Relaxed crystal structures

NbW4 (C2/m), relaxed in r2SCAN:
{"group": "C2/m", "cell": {"a": 13.163, "b": 4.513, "c": 2.76, "beta": 98}, "sites": [["Nb", "2a", 0, 0, 0], ["W", "4i", 0.2009, 0, 0.7974], ["W", "4i", 0.3983, 0, 0.5987]]}

NbW4 (R-3m), relaxed in r2SCAN:
{"group": "R-3m", "cell": {"a": 4.513, "c": 13.815}, "sites": [["Nb", "3a", 0, 0, 0], ["W", "6c", 0, 0, 0.2013], ["W", "6c", 0, 0, 0.4009]]}

NbW7 (P4/mmm), relaxed in r2SCAN:
{"group": "P4/mmm", "cell": {"a": 4.498, "c": 6.373}, "sites": [["Nb", "1a", 0, 0, 0], ["W", "1b", 0, 0, 0.5], ["W", "1c", 0.5, 0.5, 0], ["W", "1d", 0.5, 0.5, 0.5], ["W", "4i", 0, 0.5, 0.2521]]}

NbW7 (Im-3m), relaxed in r2SCAN:
{"group": "Im-3m", "cell": {"a": 6.362}, "sites": [["W", "6b", 0, 0.5, 0.5], ["W", "8c", 0.25, 0.25, 0.25], ["Nb", "2a", 0, 0, 0]]}

W5Mo3 (P4/mmm), relaxed in r2SCAN:
{"group": "P4/mmm", "cell": {"a": 3.161, "c": 12.655}, "sites": [["W", "1a", 0, 0, 0], ["W", "2g", 0, 0, 0.2499], ["W", "2h", 0.5, 0.5, 0.3751], ["Mo", "1b", 0, 0, 0.5], ["Mo", "2h", 0.5, 0.5, 0.1247]]}

TiW7 (P4/mmm), relaxed in r2SCAN:
{"group": "P4/mmm", "cell": {"a": 4.474, "c": 6.326}, "sites": [["Ti", "1a", 0, 0, 0], ["W", "1b", 0, 0, 0.5], ["W", "1c", 0.5, 0.5, 0], ["W", "1d", 0.5, 0.5, 0.5], ["W", "4i", 0, 0.5, 0.2507]]}
